Relaxed structures from a DFT study of one Rh atom on free-standing monolayer h-BN with a six-atom hole (one ring)

They can include metastable forms and reference structures, such as a clean host or a free molecule. Learned potentials proposed many of the starting structures, and made any amorphous part.

A slab (33 B, 33 N and 1 Rh atoms, net moment 3 μB), relaxed in r2SCAN+rVV10:
67
Lattice="14.9964 0 0 -7.4982 12.9873 0 0 0 14" pbc="T T F"
Rh 0.842 0.487 0.027
N 3.765 0.74 0.017
N 6.246 0.722 0.014
N 8.729 0.709 0.014
N 11.211 0.678 0.014
B 7.483 1.438 0.012
B 9.947 1.435 0.013
B 2.532 1.463 0.02
B 5.003 1.45 0.013
B 12.199 1.576 0.017
N 0.045 2.746 0.026
N 2.522 2.893 0.02
N 5.011 2.894 0.011
N 7.502 2.886 0.01
N 9.997 2.88 0.012
N 12.521 2.876 0.018
B -1.134 3.523 0.023
B 1.23 3.545 0.024
B 3.757 3.609 0.015
B 6.249 3.609 0.01
B 8.74 3.608 0.011
B 11.234 3.622 0.015
N -1.236 5.001 0.024
N 1.241 5.019 0.023
N 11.25 5.046 0.016
N 3.747 5.05 0.017
N 6.25 5.055 0.013
N 8.75 5.053 0.013
B 0.001 5.746 0.024
B -2.476 5.753 0.021
B 2.481 5.752 0.021
B 4.986 5.763 0.017
B 7.494 5.767 0.015
B 9.999 5.774 0.016
N -2.512 7.209 0.021
N -0.017 7.197 0.023
N 2.48 7.202 0.023
N 4.978 7.207 0.022
N 7.492 7.219 0.02
N 9.994 7.221 0.019
B -1.261 7.931 0.022
B 1.227 7.922 0.023
B 3.719 7.937 0.024
B 6.215 7.899 0.023
B 8.753 7.92 0.021
B -3.755 7.968 0.021
N -3.786 9.418 0.022
N -1.275 9.375 0.022
N 1.221 9.364 0.023
N 3.722 9.374 0.025
N 6.192 9.372 0.025
N 8.751 9.407 0.024
B 7.464 9.779 0.025
B -2.523 10.117 0.022
B -0.025 10.091 0.022
B 2.469 10.085 0.023
B -5.015 10.245 0.024
B 4.941 10.178 0.023
N -0.022 11.536 0.02
N 2.48 11.525 0.02
N -2.532 11.554 0.02
N 5.028 11.562 0.019
N -5.099 11.655 0.024
B 1.234 12.241 0.018
B 3.786 12.179 0.018
B -3.814 12.281 0.021
B -1.277 12.262 0.018

A slab (33 B, 33 N and 1 Rh atoms, net moment 3 μB), relaxed in r2SCAN+rVV10:
67
Lattice="14.9964 0 0 -7.4982 12.9873 0 0 0 14" pbc="T T F"
N 3.723 0.689 7.001
N 6.239 0.706 7.003
N 8.75 0.706 7.003
N 11.265 0.69 7.004
B 5.013 1.432 7.001
B 7.494 1.425 7.003
B 9.976 1.432 7.003
B 2.758 1.618 6.998
B 12.23 1.618 7.003
N -0.003 2.836 6.995
N 2.476 2.923 6.994
N 4.989 2.874 7
N 7.495 2.868 7.002
N 10 2.874 7.003
N 12.514 2.923 7.001
B -1.158 3.603 6.999
B 1.152 3.603 6.996
B 3.763 3.64 6.998
B 6.249 3.598 7.001
B 8.741 3.598 7.003
B 11.226 3.64 7.003
N 6.243 5.031 7.002
N 8.747 5.032 7.004
N -1.246 5.061 7.001
N 1.239 5.061 6.998
N 3.743 5.056 7
N 11.246 5.056 7.004
B -2.488 5.782 7.003
B -0.003 5.79 7.001
B 2.481 5.782 7
B 4.998 5.772 7.002
B 7.495 5.755 7.003
B 9.992 5.772 7.004
N -2.506 7.222 7.005
N -0.004 7.232 7.003
N 2.499 7.222 7.002
N 4.996 7.201 7.002
N 7.495 7.184 7.002
N 9.994 7.201 7.004
B -3.762 7.946 7.005
B -1.256 7.947 7.005
B 1.249 7.947 7.003
B 3.755 7.947 7.002
B 6.249 7.913 7.002
B 8.741 7.913 7.004
N 6.252 9.34 7.004
N 8.738 9.34 7.006
N -3.777 9.387 7.005
N -1.261 9.388 7.005
N 1.254 9.388 7.004
N 3.77 9.387 7.001
B 7.495 10.047 7.004
B -5.047 10.133 7.006
B -2.527 10.097 7.005
B -0.004 10.097 7.005
B 2.52 10.097 7.003
B 5.04 10.134 7.003
N -2.554 11.541 7.005
N -0.004 11.543 7.004
N 2.546 11.541 7.004
N -5.148 11.56 7.005
N 5.14 11.56 7.005
Rh 7.496 11.998 7.005
B -3.885 12.191 7.004
B -1.282 12.239 7.004
B 1.275 12.239 7.004
B 3.877 12.192 7.004

A slab (33 B and 33 N atoms), relaxed in r2SCAN+rVV10:
66
Lattice="14.9964 0 0 -7.4982 12.9873 0 0 0 14" pbc="T T F"
N 3.78 0.671 6.968
N 6.269 0.692 6.967
N 8.755 0.692 6.967
N 11.245 0.671 6.967
B 5.048 1.418 6.969
B 7.513 1.414 6.968
B 9.977 1.418 6.967
B 2.801 1.584 6.976
B 12.224 1.584 6.974
N 0.014 2.813 6.987
N 2.501 2.887 6.985
N 5.016 2.863 6.976
N 7.513 2.861 6.974
N 10.009 2.863 6.975
N 12.525 2.887 6.984
B -1.139 3.568 6.994
B 1.168 3.568 6.995
B 3.781 3.612 6.989
B 6.269 3.586 6.983
B 8.756 3.586 6.983
B 11.244 3.612 6.987
N -1.231 5.03 7.01
N 1.259 5.03 7.011
N 3.763 5.033 7.005
N 6.263 5.025 7.002
N 8.762 5.025 7.001
N 11.262 5.033 7.004
B 5.01 5.749 7.011
B 7.513 5.74 7.011
B 10.015 5.749 7.01
B -2.467 5.751 7.013
B 0.014 5.753 7.016
B 2.495 5.751 7.014
N -2.482 7.191 7.023
N 0.014 7.195 7.024
N 2.511 7.191 7.023
N 5.006 7.186 7.025
N 7.513 7.186 7.028
N 10.019 7.186 7.024
B -3.722 7.925 7.024
B -1.23 7.914 7.022
B 1.259 7.914 7.022
B 3.751 7.925 7.024
B 6.246 7.881 7.03
B 8.779 7.881 7.03
N -3.729 9.356 7.02
N -1.231 9.352 7.014
N 1.26 9.352 7.014
N 3.757 9.356 7.02
N 6.233 9.352 7.034
N 8.792 9.352 7.034
B 7.513 9.744 7.033
B -2.48 10.073 7.008
B 0.014 10.07 7.005
B 2.508 10.073 7.008
B -4.948 10.167 7.018
B 4.977 10.167 7.018
N -5.026 11.543 7.002
N -2.484 11.513 6.99
N 0.014 11.515 6.987
N 2.512 11.513 6.989
N 5.054 11.543 7.001
B -3.795 12.164 6.987
B -1.241 12.222 6.98
B 1.27 12.222 6.979
B 3.824 12.164 6.986
